Relaxed structures from a DFT study of a vacancy of Si in ZrSiO4 (I41/amd)

They can include metastable forms, forms that only their symmetry keeps from distorting, and reference structures, such as a clean host or a free molecule. Many lattices were held, and may come from another functional. Learned potentials proposed many of the starting structures, and made any amorphous part.

A supercell with the defect (120 O, 29 Si and 30 Zr atoms, charge -1, net moment 1 μB), relaxed in HSE06:
179
Lattice="-9.9342 3.3114 -8.982 3.3114 9.9342 8.982 9.9342 -3.3114 -8.982" pbc="T T T"
O 0.03 0.439 -16.789
Si 0.011 1.66 -15.717
O -1.206 1.647 -14.628
O 1.23 1.674 -14.641
Zr -3.301 1.797 -14.201
O 3.33 -0.433 -13.787
O 0.001 3.744 -13.16
Zr 0.035 1.646 -12.725
O -4.5 1.619 -12.353
O -2.093 1.696 -12.33
O 2.119 1.659 -12.304
O 2.088 4.965 -11.688
Zr 0.01 4.945 -11.263
Zr 6.643 -1.684 -11.196
Si -3.308 1.648 -11.239
Si 3.337 1.644 -11.225
O 0.021 0.432 -10.819
O 0.008 2.846 -10.832
O -6.609 2.875 -10.806
O -3.338 2.88 -10.181
O 3.307 7.059 -10.157
O 3.335 0.425 -10.146
O 3.326 2.856 -10.147
Zr 3.33 4.961 -9.767
Si 0.005 1.642 -9.735
Si 6.625 1.629 -9.725
Zr -3.314 4.954 -9.738
O -1.221 4.873 -9.371
O 1.227 4.873 -9.378
O -5.409 4.962 -9.315
O 5.367 4.97 -9.277
O 5.422 -1.75 -9.235
O 7.844 -1.75 -9.241
O 1.225 1.633 -8.662
O -1.219 1.651 -8.668
O 1.23 8.248 -8.674
O 5.412 1.636 -8.638
Si 0.007 4.846 -8.313
Zr -3.31 1.631 -8.235
Zr 3.307 1.655 -8.231
Si -6.623 4.964 -8.235
Zr 3.31 8.275 -8.232
Si 6.635 -1.756 -8.144
O 3.326 -0.445 -7.808
O -3.321 3.739 -7.832
O 3.315 3.737 -7.811
O -3.292 6.172 -7.823
O 3.29 6.181 -7.822
O 0.006 6.105 -7.322
O 0.007 3.685 -7.193
O -6.63 3.751 -7.152
O -6.613 6.183 -7.162
O 6.636 -0.464 -7.137
O 6.56 3.755 -7.117
O 6.56 6.197 -7.105
Zr 6.623 1.686 -6.757
Zr -0.008 1.647 -6.719
Si -3.312 4.951 -6.748
Si 3.308 4.964 -6.745
Zr 0.01 8.064 -6.73
O -2.103 1.645 -6.319
O 2.098 1.628 -6.32
O 4.533 1.645 -6.311
O 8.708 1.645 -6.318
O -4.535 1.658 -6.302
O -4.503 8.265 -6.316
O -2.074 8.321 -6.321
O 2.104 8.328 -6.328
O 4.528 8.255 -6.31
O -2.099 4.94 -5.677
O -4.53 4.956 -5.672
O 2.096 4.959 -5.671
O 8.701 4.969 -5.663
O 4.515 4.978 -5.65
Si 9.938 1.651 -5.258
Zr -0.004 5.072 -5.273
Si 3.31 1.643 -5.239
Si -3.311 1.654 -5.23
Zr -6.604 4.973 -5.239
Zr 6.61 4.987 -5.218
Si -3.279 8.271 -5.227
Si 3.303 8.291 -5.232
O -0.012 7.016 -5.074
O -0.011 0.416 -4.81
O 6.612 0.48 -4.835
O -0.007 2.85 -4.826
O 6.616 2.894 -4.82
O -6.607 7.061 -4.835
O 6.647 7.072 -4.792
O 3.317 0.427 -4.158
O 3.307 2.864 -4.165
O 9.93 2.867 -4.182
O -3.298 7.039 -4.176
O -3.297 9.501 -4.168
O 3.433 9.504 -4.157
O -3.303 2.864 -4.146
O 3.291 7.076 -4.148
Zr 3.291 4.969 -3.755
Zr 9.931 4.958 -3.755
Si -6.603 8.278 -3.753
O 0.836 9.03 -3.821
Si -0.006 1.652 -3.745
Si 6.615 1.695 -3.738
Zr -3.286 4.969 -3.745
Si 6.666 8.29 -3.723
O -5.387 4.951 -3.325
O -1.22 4.969 -3.325
O 1.226 4.975 -3.331
O 5.403 4.976 -3.318
O 7.838 4.966 -3.314
O 1.213 1.644 -2.663
O 5.397 1.663 -2.673
O 7.838 1.659 -2.686
O -5.415 8.274 -2.663
O 1.259 8.501 -2.699
O -1.215 1.64 -2.644
O 5.457 8.275 -2.638
O 7.874 8.28 -2.634
O -1.295 8.253 -2.464
Zr 3.299 1.652 -2.251
Si 0.005 4.973 -2.263
Si 6.62 4.965 -2.237
Zr -3.193 8.262 -2.212
Zr 3.397 8.272 -2.241
O -3.298 3.702 -1.789
O 3.314 3.743 -1.833
O 9.935 3.718 -1.839
O -3.324 6.146 -1.82
O 3.329 6.176 -1.833
O 9.94 6.153 -1.831
O -3.311 10.387 -1.822
O -0.009 3.746 -1.181
O 6.617 3.738 -1.173
O 0.046 6.171 -1.169
O 6.627 6.179 -1.156
O 0.009 10.398 -1.16
Zr -0.135 8.282 -0.859
Si 9.939 4.931 -0.756
Si 3.324 4.959 -0.754
Zr 0 1.654 -0.739
Zr 6.647 8.268 -0.717
Si -3.31 11.593 -0.741
O 2.095 8.258 -0.412
O 2.093 1.655 -0.33
O 4.539 8.276 -0.318
O -2.129 8.288 -0.195
O 2.11 4.949 0.325
O 8.712 4.932 0.307
O -2.096 4.973 0.34
O 4.541 4.961 0.326
O -4.53 11.597 0.334
O -2.1 11.586 0.346
Zr 0.016 4.987 0.733
Si 3.27 8.27 0.713
Zr 6.64 4.962 0.76
Si -3.381 8.292 0.8
O -0.006 2.874 1.167
O -0.016 7.039 1.179
O 6.616 7.058 1.181
O -0.014 9.506 1.175
O 3.287 7.055 1.802
O 3.276 9.481 1.807
O 9.944 7.024 2.027
Zr 3.33 4.965 2.238
Si -0.019 8.274 2.225
Si 6.625 8.276 2.257
Zr -3.316 11.596 2.261
O 1.223 4.957 2.653
O 1.199 8.271 3.316
O 5.402 8.277 3.324
O 7.847 8.286 3.333
Zr 3.295 8.272 3.723
O 3.325 6.181 4.14
O 0.004 10.366 4.829
Zr 6.607 8.251 5.249
O 2.09 8.266 5.65
O 4.523 8.276 5.654
Si 3.307 8.276 6.732
O 3.314 9.493 7.812
